Relaxed structures from a DFT study of the bcc Mo(110) / about 15 Å of melt-quenched TiN / bcc Mo(110) junction

They can include metastable forms and reference structures, such as a clean host or a free molecule. Learned potentials proposed many of the starting structures, and made any amorphous part.

The stack (Mo120N57Ti57), relaxed in r2SCAN under constraints:
234
Lattice="8.9117 0 0 -4.4559 9.4523 0 0 0 48" pbc="T T F"
Mo 2.228 0 6.5
Mo 6.684 0 6.5
Mo 0 1.575 6.5
Mo 4.456 1.575 6.5
Mo 2.228 3.151 6.5
Mo 6.684 3.151 6.5
Mo 0 4.726 6.5
Mo 4.456 4.726 6.5
Mo -2.228 6.302 6.5
Mo 2.228 6.302 6.5
Mo 0 7.877 6.5
Mo 4.456 7.877 6.5
Mo 0 0 8.728
Mo 4.456 0 8.728
Mo 2.228 1.575 8.728
Mo 6.684 1.575 8.728
Mo 0 3.151 8.728
Mo 4.456 3.151 8.728
Mo -2.228 4.726 8.728
Mo 2.228 4.726 8.728
Mo 0 6.302 8.728
Mo 4.456 6.302 8.728
Mo -2.228 7.877 8.728
Mo 2.228 7.877 8.728
Mo 6.687 3.149 10.948
Mo 2.222 3.15 10.95
Mo 4.457 4.733 10.947
Mo -0.006 1.572 10.953
Mo 4.46 1.573 10.954
Mo 0.002 4.728 10.952
Mo -2.229 6.301 10.96
Mo 2.23 6.304 10.98
Mo 0.007 7.874 10.959
Mo 4.454 7.875 10.965
Mo -2.223 9.445 10.963
Mo 2.224 9.444 10.959
Mo 2.207 1.567 13.145
Mo 2.226 4.725 13.137
Mo -2.22 4.769 13.149
Mo 6.689 1.565 13.185
Mo -0.031 3.14 13.186
Mo 4.467 3.153 13.153
Mo 0.014 6.299 13.236
Mo 4.461 6.304 13.24
Mo -2.23 7.862 13.177
Mo 2.251 7.867 13.237
Mo 0.024 9.442 13.203
Mo 4.427 9.434 13.169
Mo 2.261 3.148 15.289
Mo 4.395 4.688 15.303
Mo -2.357 9.364 15.266
Mo 4.411 1.57 15.414
Mo 6.601 3.196 15.351
Mo 0.079 4.701 15.357
Mo 6.782 0.136 15.475
Mo 0.087 1.604 15.511
Mo -2.17 6.205 15.515
Mo 2.221 6.276 15.492
Mo 0.001 7.972 15.452
Mo 4.512 7.778 15.557
N 3.571 0.022 16.69
N 6.018 1.724 16.785
N -1.48 4.649 16.814
Ti 2.312 1.449 17.456
N 0.241 1.857 17.583
N 2.304 6.243 17.609
Ti 2.056 8.066 17.617
Ti 7.44 2.844 17.744
Ti 2.535 4.371 17.745
N 5.146 7.242 17.822
Ti 0.149 6.011 17.887
Ti -1.802 8.004 17.911
Ti 4.563 9.218 17.874
Ti 4.945 0.573 18.012
Ti 5.913 5.295 18.148
N 0.347 8.009 18.547
N 0.875 4.406 19.024
N -1.493 6.272 19.143
N 3.095 8.776 19.131
N 1.634 0.189 19.187
Ti 3.763 6.748 19.318
Ti 0.922 2.341 19.423
N 6.388 3.61 19.366
N 3.96 4.782 19.368
Ti 4.145 2.826 19.488
N 4.97 0.982 20.022
Ti -0.832 4.569 20.18
Ti 1.382 8.4 20.361
Ti 2.939 0.61 20.591
Ti 6.683 1.966 20.58
Ti 2.093 4.702 20.58
Ti 4.501 9.149 20.605
N 2.614 2.662 20.691
Ti -2.022 7.121 20.848
N -0.349 2.363 20.922
N 2.085 6.658 21.037
N 4.903 7.201 20.978
Ti 5.28 4.756 21.192
N -0.531 8.363 21.527
N 7.089 0.068 21.682
N -1.758 5.457 21.834
N 0.625 4.463 21.898
N 1.377 0.459 22.088
N 5.795 2.744 22.067
Ti 1.461 2.556 22.311
Ti 5.291 0.433 22.493
Ti 0.417 6.367 22.51
Ti -1.129 3.625 22.645
Ti 3.412 6.814 22.586
Ti 8.48 0.513 23.048
N 4.467 5.178 23.103
Ti -1.623 9.069 23.24
N 2.904 2.874 23.697
Ti -2.555 5.888 23.704
Ti 4.98 3.153 23.758
N 0.008 2.364 23.86
N 1.817 6.07 23.885
N 3.703 8.251 23.982
N 0.335 8.622 24.064
N 6.891 4.154 24.378
Ti 3.009 4.724 24.64
Ti 1.898 7.91 25.036
Ti 1.647 2.057 25.056
N 2.595 0.043 25.237
Ti 0.201 4.974 25.21
Ti -3.729 8.505 25.226
Ti 7.466 2.379 25.323
Ti 4.609 0.754 25.42
Ti -1.011 7.559 25.375
N -2.953 6.699 25.591
N 5.281 2.675 25.838
N 1.724 3.802 26.082
Ti 5.996 4.655 26.179
N 6.455 0.182 26.252
N 0.362 1.034 26.285
N 3.956 5.069 26.432
N 0.685 6.682 26.388
N -1.138 3.871 26.788
Ti 3.554 3.094 27.118
Ti 2.17 0.399 27.279
Ti 2.164 5.474 27.381
Ti 4.896 6.806 27.426
Ti 8.072 0.07 27.543
Ti 5.981 1.801 27.54
Ti 0.44 2.856 27.51
N 4.192 0.764 27.616
Ti 0.703 8.399 27.63
Ti -0.721 5.878 27.729
N -2.648 5.643 28.362
N 2.045 2.053 28.557
N 7.868 1.878 28.671
N 5.12 3.163 28.691
N 0.608 4.649 28.719
N -3.746 8.51 28.739
N 3.384 6.142 28.789
N 2.101 8.917 28.986
N -0.34 7.299 29.074
Ti -1.642 3.827 29.17
Ti 3.875 1.607 29.442
Ti 4.663 4.889 29.577
Ti -2.284 7.375 29.8
Ti 1.182 0.684 29.939
Ti 1.913 3.589 29.92
Ti 3.392 7.734 29.86
Ti 7.102 1.015 30.277
Ti 0.322 5.813 30.346
N -1.548 9.295 30.337
Ti 0.46 8.613 30.372
N 5.258 1.147 30.657
N 3.469 4.011 31.034
N -1.058 4.299 31.062
N 5.543 5.964 31.051
N 1.768 7.174 31.119
N 1.096 2.433 31.221
Mo 2.548 5.679 32.308
Mo -1.753 5.785 32.4
Mo -1.817 8.96 32.377
Mo 0.34 1.068 32.515
Mo 2.755 2.643 32.498
Mo 7.042 2.777 32.451
Mo 0.459 4.092 32.481
Mo 4.925 4.309 32.455
Mo 4.981 7.386 32.46
Mo 2.719 8.744 32.477
Mo 4.935 1.077 32.589
Mo 0.341 7.313 32.679
Mo 2.661 1.004 34.724
Mo 7.117 1.017 34.723
Mo 0.434 2.592 34.72
Mo 4.907 2.63 34.747
Mo -1.779 4.175 34.698
Mo 2.691 4.157 34.694
Mo 0.462 5.737 34.731
Mo 4.889 5.769 34.671
Mo 2.683 7.313 34.71
Mo -4.012 8.907 34.747
Mo 0.435 8.912 34.743
Mo -1.816 7.331 34.761
Mo 2.672 2.608 36.941
Mo 0.446 4.169 36.949
Mo 4.907 4.18 36.94
Mo -1.79 5.758 36.935
Mo 2.689 5.758 36.943
Mo 0.448 1.019 36.953
Mo 4.906 1.028 36.957
Mo 7.138 2.606 36.951
Mo 0.453 7.327 36.957
Mo 4.898 7.331 36.957
Mo -1.771 8.909 36.953
Mo 2.67 8.905 36.951
Mo 2.678 1.024 39.178
Mo 7.134 1.024 39.178
Mo 0.45 2.6 39.178
Mo 4.906 2.6 39.178
Mo -1.778 4.175 39.178
Mo 2.678 4.175 39.178
Mo 0.45 5.75 39.178
Mo 4.906 5.75 39.178
Mo -1.778 7.326 39.178
Mo 2.678 7.326 39.178
Mo -4.006 8.901 39.178
Mo 0.45 8.901 39.178
Mo 0.45 1.024 41.406
Mo 4.906 1.024 41.406
Mo 2.678 2.6 41.406
Mo 7.134 2.6 41.406
Mo 0.45 4.175 41.406
Mo 4.906 4.175 41.406
Mo -1.778 5.75 41.406
Mo 2.678 5.75 41.406
Mo 0.45 7.326 41.406
Mo 4.906 7.326 41.406
Mo -1.778 8.901 41.406
Mo 2.678 8.901 41.406

The stack (Mo120N57Ti57), relaxed in r2SCAN under constraints:
234
Lattice="8.9117 0 0 -4.4559 9.4523 0 0 0 48" pbc="T T F"
Mo 2.228 0 6.5
Mo 6.684 0 6.5
Mo 0 1.575 6.5
Mo 4.456 1.575 6.5
Mo 2.228 3.151 6.5
Mo 6.684 3.151 6.5
Mo 0 4.726 6.5
Mo 4.456 4.726 6.5
Mo -2.228 6.302 6.5
Mo 2.228 6.302 6.5
Mo 0 7.877 6.5
Mo 4.456 7.877 6.5
Mo 0 0 8.728
Mo 4.456 0 8.728
Mo 2.228 1.575 8.728
Mo 6.684 1.575 8.728
Mo 0 3.151 8.728
Mo 4.456 3.151 8.728
Mo -2.228 4.726 8.728
Mo 2.228 4.726 8.728
Mo 0 6.302 8.728
Mo 4.456 6.302 8.728
Mo -2.228 7.877 8.728
Mo 2.228 7.877 8.728
Mo 2.228 3.156 10.943
Mo -2.224 9.442 10.946
Mo 6.686 0.005 10.95
Mo 0.002 1.568 10.951
Mo 4.454 1.569 10.959
Mo 6.696 3.152 10.952
Mo -0.012 4.731 10.963
Mo 4.468 4.725 10.955
Mo -2.228 6.298 10.955
Mo 2.226 6.312 10.953
Mo 0.009 7.87 10.98
Mo 4.446 7.875 10.974
Mo 4.492 3.159 13.133
Mo 2.217 4.755 13.128
Mo 8.889 0.001 13.188
Mo 6.691 1.55 13.196
Mo 2.215 1.583 13.162
Mo -0.013 3.171 13.192
Mo 6.673 4.719 13.218
Mo -0.044 6.302 13.229
Mo 4.457 6.318 13.195
Mo -2.227 7.857 13.196
Mo 2.207 7.87 13.248
Mo 0.032 9.435 13.161
Mo 2.286 3.235 15.162
Mo -2.143 9.441 15.209
Mo 6.617 3.134 15.389
Mo -0.003 4.641 15.45
Mo 4.338 4.802 15.381
Mo 2.179 6.399 15.41
Mo -0.121 1.529 15.525
Mo 4.501 1.613 15.46
Mo 4.523 7.991 15.473
Mo 2.087 9.376 15.5
Mo -2.335 6.14 15.595
Mo -0.12 7.783 15.59
N 0.862 3.128 16.602
N 0.855 0.139 16.813
N -1.672 4.504 16.945
N 2.939 7.789 16.882
Ti 2.15 1.693 17.375
N 4.087 1.864 17.372
N 3.635 4.575 17.447
Ti 4.242 6.419 17.739
N -0.353 7.616 17.673
Ti -2.219 8.348 17.707
Ti 5.209 3.47 17.772
Ti 8.045 0.018 17.971
Ti 4.764 0.123 17.987
Ti -0.354 3.396 18.057
Ti 1.452 7.07 18.253
Ti -1.42 5.937 18.432
N 0.455 5.204 18.796
N -3.283 7.402 18.935
Ti 2.265 4.532 19.048
N 1.836 2.525 19.064
N 1.768 8.977 19.228
N -1.258 9.437 19.304
N 5.264 2.553 19.518
N 3.068 6.355 19.616
N 8.749 0.334 19.931
Ti 3.522 1.722 20.163
Ti 6.732 1.332 20.296
Ti 5.003 6.203 20.319
N -1.91 5.696 20.397
Ti 0.641 2.036 20.49
N -1.044 3.039 20.636
Ti 6.075 3.91 20.595
Ti 3.207 8.255 20.618
Ti -2.731 8.836 20.589
Ti -0.177 4.835 20.834
Ti 0.33 8.627 20.79
N 1.802 4.137 21.004
N 2.052 1.258 21.595
N 4.969 0.909 21.712
Ti 2.636 5.73 21.664
N 4.926 7.584 21.766
N 1.797 7.652 21.922
N 4.781 4.682 22.021
N -1.154 7.954 21.96
Ti -2.273 6.373 22.33
Ti 3.26 0.418 22.828
Ti 5.123 2.629 22.793
Ti 1.919 3.151 22.754
Ti -0.92 3.049 22.921
N -0.796 5.029 22.874
Ti 6.399 0.039 23.01
Ti 0.427 6.76 23.099
N 2.118 5.226 23.529
Ti 4.937 8.161 23.645
N 3.476 2.516 23.812
N 6.561 1.949 23.953
Ti 4.107 4.922 23.958
N 0.581 2.599 24.18
N 5.834 6.437 24.273
N -2.48 9.314 24.264
N 3.282 8.859 24.405
Ti -1.43 5.28 24.803
Ti 8.081 1.235 25.081
Ti 2.143 1.68 25.094
N 0.315 6.526 25.152
Ti 2.334 7.262 25.239
Ti -1.504 7.81 25.18
Ti 1.319 4.698 25.276
Ti 5.606 2.726 25.818
N 3.01 5.378 26.085
Ti 5.057 5.857 26.193
N 0.71 0.931 26.542
N 3.83 1.908 26.521
N -1.847 6.321 26.592
N 6.944 1.54 26.818
N 1.812 8.166 26.953
N -1.025 8.691 27.048
Ti 0.115 2.724 27.23
Ti 0.115 7.019 27.168
N 4.489 7.452 27.19
Ti 5.059 0.389 27.333
Ti 3.269 3.714 27.363
N 5.356 4.081 27.446
Ti 3.536 9.246 27.641
Ti 2.322 0.951 27.679
Ti -1.899 4.942 27.933
Ti 2.808 6.594 27.94
Ti -2.629 7.695 27.898
N 1.838 2.63 28.596
Ti 6.381 2.306 28.775
N -0.768 3.539 28.772
N 0.672 6.345 28.914
N -3.038 9.312 29.107
N 4.659 0.961 29.225
N 3.091 4.879 29.249
Ti 1.029 4.381 29.338
N -2.601 6.328 29.327
N 3.049 8.128 29.386
Ti 0.619 1.496 30.009
Ti 4.914 5.166 30.109
Ti 6.34 0.013 30.237
Ti 3.491 2.843 30.203
Ti 4.947 7.961 30.316
N 7.533 1.577 30.421
N 5.529 3.366 30.463
Ti -0.836 6.591 30.507
Ti 2.155 6.56 30.487
Ti 3.37 0.006 30.555
Ti -1.346 3.62 30.68
N 0.455 8.132 31.143
N 0.327 4.967 31.244
N 2.182 1.607 31.318
N 4.063 6.439 31.442
N -2.317 7.992 31.474
Mo 1.228 3.296 32.264
Mo 7.757 1.556 32.541
Mo 1.16 0.171 32.604
Mo 5.546 3.272 32.593
Mo 3.459 4.888 32.739
Mo 1.138 6.322 32.849
Mo 5.724 6.504 32.767
Mo 3.402 7.894 32.842
Mo 1.208 9.437 32.84
Mo 3.539 1.683 32.87
Mo -1.111 4.87 32.905
Mo -0.931 7.985 32.948
Mo 1.174 1.682 34.906
Mo -1.025 3.209 34.918
Mo 3.404 0.102 35.024
Mo 7.917 0.103 34.983
Mo 5.703 1.674 34.989
Mo 3.405 3.237 34.975
Mo 1.205 4.792 34.973
Mo 5.622 4.805 34.999
Mo -1.031 6.379 35.048
Mo 3.427 6.381 35.005
Mo -3.254 7.967 34.989
Mo 1.227 7.985 35.067
Mo 1.201 0.098 37.229
Mo 5.658 0.101 37.225
Mo 3.43 1.679 37.212
Mo 7.894 1.667 37.207
Mo 1.191 3.231 37.206
Mo 5.666 3.242 37.196
Mo -1.019 4.799 37.22
Mo 3.425 4.811 37.229
Mo 1.211 6.387 37.231
Mo 5.656 6.387 37.221
Mo -1.028 7.968 37.237
Mo 3.443 7.977 37.224
Mo 3.433 0.09 39.449
Mo 7.888 0.09 39.449
Mo 1.205 1.665 39.449
Mo 5.66 1.665 39.449
Mo -1.023 3.241 39.449
Mo 3.433 3.241 39.449
Mo 1.205 4.816 39.449
Mo 5.66 4.816 39.449
Mo -1.023 6.392 39.449
Mo 3.433 6.392 39.449
Mo -3.251 7.967 39.449
Mo 1.205 7.967 39.449
Mo 1.205 0.09 41.677
Mo 5.66 0.09 41.677
Mo 3.433 1.665 41.677
Mo 7.888 1.665 41.677
Mo 1.205 3.241 41.677
Mo 5.66 3.241 41.677
Mo -1.023 4.816 41.677
Mo 3.433 4.816 41.677
Mo 1.205 6.392 41.677
Mo 5.66 6.392 41.677
Mo -1.023 7.967 41.677
Mo 3.433 7.967 41.677

The stack (Mo120N57Ti57), relaxed in r2SCAN under constraints:
234
Lattice="8.9117 0 0 -4.4559 9.4523 0 0 0 48" pbc="T T F"
Mo 2.228 0 6.5
Mo 6.684 0 6.5
Mo 0 1.575 6.5
Mo 4.456 1.575 6.5
Mo 2.228 3.151 6.5
Mo 6.684 3.151 6.5
Mo 0 4.726 6.5
Mo 4.456 4.726 6.5
Mo -2.228 6.302 6.5
Mo 2.228 6.302 6.5
Mo 0 7.877 6.5
Mo 4.456 7.877 6.5
Mo 0 0 8.728
Mo 4.456 0 8.728
Mo 2.228 1.575 8.728
Mo 6.684 1.575 8.728
Mo 0 3.151 8.728
Mo 4.456 3.151 8.728
Mo -2.228 4.726 8.728
Mo 2.228 4.726 8.728
Mo 0 6.302 8.728
Mo 4.456 6.302 8.728
Mo -2.228 7.877 8.728
Mo 2.228 7.877 8.728
Mo 2.235 0.002 10.943
Mo -0.001 1.569 10.935
Mo 4.471 1.584 10.949
Mo -0.006 4.737 10.95
Mo 4.445 7.86 10.941
Mo 6.678 0.005 10.959
Mo 2.241 3.165 10.955
Mo 6.679 3.157 10.966
Mo 4.461 4.725 10.962
Mo -2.232 6.298 10.968
Mo 2.229 6.314 10.97
Mo 0.001 7.886 10.951
Mo 2.304 1.59 13.141
Mo 0.013 3.145 13.11
Mo 4.457 9.429 13.137
Mo 4.475 0.024 13.198
Mo 6.681 1.587 13.216
Mo 4.476 3.166 13.24
Mo 2.27 4.735 13.207
Mo 6.654 4.704 13.242
Mo 0.022 6.314 13.186
Mo 4.454 6.274 13.218
Mo -2.217 7.889 13.153
Mo 2.187 7.854 13.218
Mo 0.061 1.562 15.144
Mo -0.013 4.59 15.231
Mo 2.273 0.092 15.377
Mo -2.068 6.448 15.4
Mo 4.307 7.73 15.363
Mo 6.793 0.128 15.483
Mo 2.27 3.185 15.484
Mo 0.055 8.032 15.486
Mo 4.621 1.662 15.565
Mo 4.604 4.702 15.634
Mo 2.078 6.31 15.626
Mo 6.898 3.324 16.125
N -2.974 8.053 16.514
N 1.461 1.583 16.709
N 3.817 0.114 16.781
N 7.716 1.494 16.765
N 1.299 4.591 16.834
N 3.86 3.151 16.893
N 3.762 6.212 16.873
N 6.303 4.975 17.067
N 0.99 7.343 17.184
Ti 0.293 0.053 17.511
Ti -0.383 5.925 17.605
Ti 5.644 6.679 17.842
Ti 3.014 1.62 17.924
Ti 0.359 2.859 17.854
Ti 2.892 4.542 18.087
Ti 2.722 7.483 18.169
Ti 6.822 1.208 18.481
Ti 0.072 8.677 18.476
N -1.445 7.327 18.732
Ti 6.493 4.127 19.022
N 4.6 7.867 19.013
N 1.908 3.116 19.087
N -0.125 1.2 19.191
N 2.282 5.972 19.478
Ti -2.506 8.793 19.586
N 1.9 8.955 19.578
N 3.471 0.772 19.718
N 4.481 4.182 19.926
N 6.312 2.366 19.959
Ti 4.222 6.115 20.223
Ti 0.976 4.645 20.426
Ti 3.79 9.018 20.375
Ti 3.23 2.73 20.492
Ti -1.396 6.468 20.522
Ti -0.686 2.397 20.704
N -1.3 4.41 20.723
Ti 1.6 7.346 20.91
Ti 6.052 0.906 21.229
N -2.396 8.146 21.548
Ti 3.556 0.072 21.612
Ti 5.673 3.678 21.584
N 3.554 7.255 21.662
N 2.033 3.749 21.861
N 0.393 6.048 21.875
N 8.151 0.727 22.01
N 4.429 2.047 22.265
N 0.909 8.82 22.377
Ti -1.092 4.939 22.714
Ti 1.053 0.033 22.805
Ti 5.527 6.664 22.758
Ti 2.531 2.302 23.107
Ti 2.928 8.499 23.125
N 5.804 4.654 23.319
Ti 1.594 4.868 23.476
Ti 0.245 7.345 23.495
Ti -0.921 2.043 23.586
Ti 5.032 0.822 23.949
N -1.538 6.536 23.88
N 4.91 8.03 24.149
N -0.26 4.002 24.161
N 0.95 1.464 24.33
N 2.012 6.842 24.316
Ti 4.528 3.639 24.512
N 6.995 0.4 24.649
N 2.487 3.535 24.872
N -0.15 8.665 25.075
Ti 3.796 6.595 25.157
Ti -1.951 7.891 25.234
Ti -2.142 5.016 25.262
Ti 0.081 0.089 25.538
Ti 2.793 1.474 25.523
Ti 1.693 8.314 25.675
N 4.748 2.073 25.762
Ti 0.39 3.208 25.82
Ti 6.697 1.884 25.948
N 4.639 4.974 26.092
N -2.482 9.403 26.633
N -1.957 6.543 26.717
N 3.525 7.735 26.749
N -1.567 3.666 26.77
N -0.524 1.308 26.905
Ti 2.81 4.138 26.883
N 1.01 4.925 26.978
Ti 5.388 3.619 27.424
Ti 4.929 6.407 27.662
Ti 1.843 6.593 27.824
Ti -0.72 5.226 27.854
Ti -1.606 8.074 28.006
Ti 2.398 1.358 28.169
Ti 3.747 9.142 28.256
Ti -1.106 2.344 28.435
N 3.653 2.924 28.407
N 3.235 5.615 28.761
N 3.755 0.211 28.902
N 6.61 0.635 28.922
N 0.022 6.878 28.946
N -3.407 7.749 29.096
N 0.524 1.211 29.204
Ti 5.083 1.722 29.388
N -0.361 3.973 29.462
Ti 0.964 8.538 29.758
Ti 3.687 4.234 30.04
Ti 3.717 7.018 30.189
Ti 0.653 5.497 30.446
Ti 6.831 4.129 30.481
Ti -1.549 7.227 30.508
Ti -3.517 9.219 30.517
Ti 0.669 2.607 30.612
N 5.518 2.668 31.148
N 1.991 4.064 31.2
N 2.009 7.194 31.196
N 4.502 5.58 31.337
N -0.283 8.659 31.358
N 1.935 1.117 31.531
Mo 5.101 0.932 32.408
Mo 2.865 8.72 32.532
Mo 2.732 5.612 32.56
Mo 7.235 2.498 32.656
Mo 2.734 2.592 32.655
Mo 5.045 4.057 32.709
Mo -1.619 5.701 32.703
Mo 5.104 7.148 32.672
Mo 0.513 7.308 32.686
Mo -1.761 8.98 32.717
Mo 0.469 4.139 32.841
Mo 0.388 0.976 32.913
Mo 2.763 0.969 34.949
Mo 7.122 0.961 34.902
Mo 4.962 2.507 34.909
Mo -1.738 4.094 34.925
Mo 2.772 4.129 34.945
Mo 0.55 5.687 34.938
Mo 4.963 5.7 34.929
Mo -1.698 7.262 34.936
Mo 2.759 7.29 34.867
Mo 0.516 8.835 34.876
Mo 0.53 2.549 34.965
Mo -3.952 8.835 34.963
Mo 7.189 2.537 37.143
Mo 0.519 7.276 37.147
Mo 2.724 8.841 37.14
Mo 0.5 0.961 37.154
Mo 4.96 0.972 37.164
Mo 2.739 2.539 37.169
Mo 0.499 4.125 37.164
Mo 4.97 4.119 37.164
Mo -1.719 5.695 37.153
Mo 2.74 5.69 37.157
Mo 4.956 7.261 37.156
Mo -1.71 8.841 37.153
Mo 2.735 0.966 39.384
Mo 7.191 0.966 39.384
Mo 0.507 2.541 39.384
Mo 4.963 2.541 39.384
Mo -1.721 4.117 39.384
Mo 2.735 4.117 39.384
Mo 0.507 5.692 39.384
Mo 4.963 5.692 39.384
Mo -1.721 7.267 39.384
Mo 2.735 7.267 39.384
Mo -3.949 8.843 39.384
Mo 0.507 8.843 39.384
Mo 0.507 0.966 41.612
Mo 4.963 0.966 41.612
Mo 2.735 2.541 41.612
Mo 7.191 2.541 41.612
Mo 0.507 4.117 41.612
Mo 4.963 4.117 41.612
Mo -1.721 5.692 41.612
Mo 2.735 5.692 41.612
Mo 0.507 7.267 41.612
Mo 4.963 7.267 41.612
Mo -1.721 8.843 41.612
Mo 2.735 8.843 41.612

One of the parted halves (Mo60N), relaxed in r2SCAN with the first 24 atoms held:
61
Lattice="8.9117 0 0 -4.4559 9.4523 0 0 0 48" pbc="T T F"
Mo 2.228 0 6.5
Mo 6.684 0 6.5
Mo 0 1.575 6.5
Mo 4.456 1.575 6.5
Mo 2.228 3.151 6.5
Mo 6.684 3.151 6.5
Mo 0 4.726 6.5
Mo 4.456 4.726 6.5
Mo -2.228 6.302 6.5
Mo 2.228 6.302 6.5
Mo 0 7.877 6.5
Mo 4.456 7.877 6.5
Mo 0 0 8.728
Mo 4.456 0 8.728
Mo 2.228 1.575 8.728
Mo 6.684 1.575 8.728
Mo 0 3.151 8.728
Mo 4.456 3.151 8.728
Mo -2.228 4.726 8.728
Mo 2.228 4.726 8.728
Mo 0 6.302 8.728
Mo 4.456 6.302 8.728
Mo -2.228 7.877 8.728
Mo 2.228 7.877 8.728
Mo -0.004 1.575 10.96
Mo 4.461 1.577 10.961
Mo 2.228 3.152 10.96
Mo 6.688 3.152 10.954
Mo 0.007 4.726 10.951
Mo 4.451 4.725 10.955
Mo -2.228 6.296 10.964
Mo 2.227 6.307 10.964
Mo -0.005 7.88 10.955
Mo 4.462 7.878 10.951
Mo 2.231 9.449 10.955
Mo -2.228 9.451 10.96
Mo 2.235 1.575 13.184
Mo 6.689 1.576 13.204
Mo -0.004 3.162 13.209
Mo 4.466 3.158 13.211
Mo -2.215 4.742 13.17
Mo 2.223 4.726 13.194
Mo 0.002 6.305 13.203
Mo 4.456 6.299 13.202
Mo -2.231 7.877 13.194
Mo 2.24 7.862 13.172
Mo 0.009 9.445 13.213
Mo 4.452 9.444 13.208
Mo 0.124 1.576 15.315
Mo 2.22 3.162 15.342
Mo 0.002 4.731 15.331
Mo 4.465 4.723 15.3
Mo -2.223 6.253 15.311
Mo 2.233 6.347 15.313
Mo 0.004 7.881 15.301
Mo 4.455 7.875 15.332
Mo -2.236 9.433 15.347
Mo 6.688 0.04 15.409
Mo 4.34 1.578 15.391
Mo 6.682 3.107 15.409
N 6.094 1.573 16.464
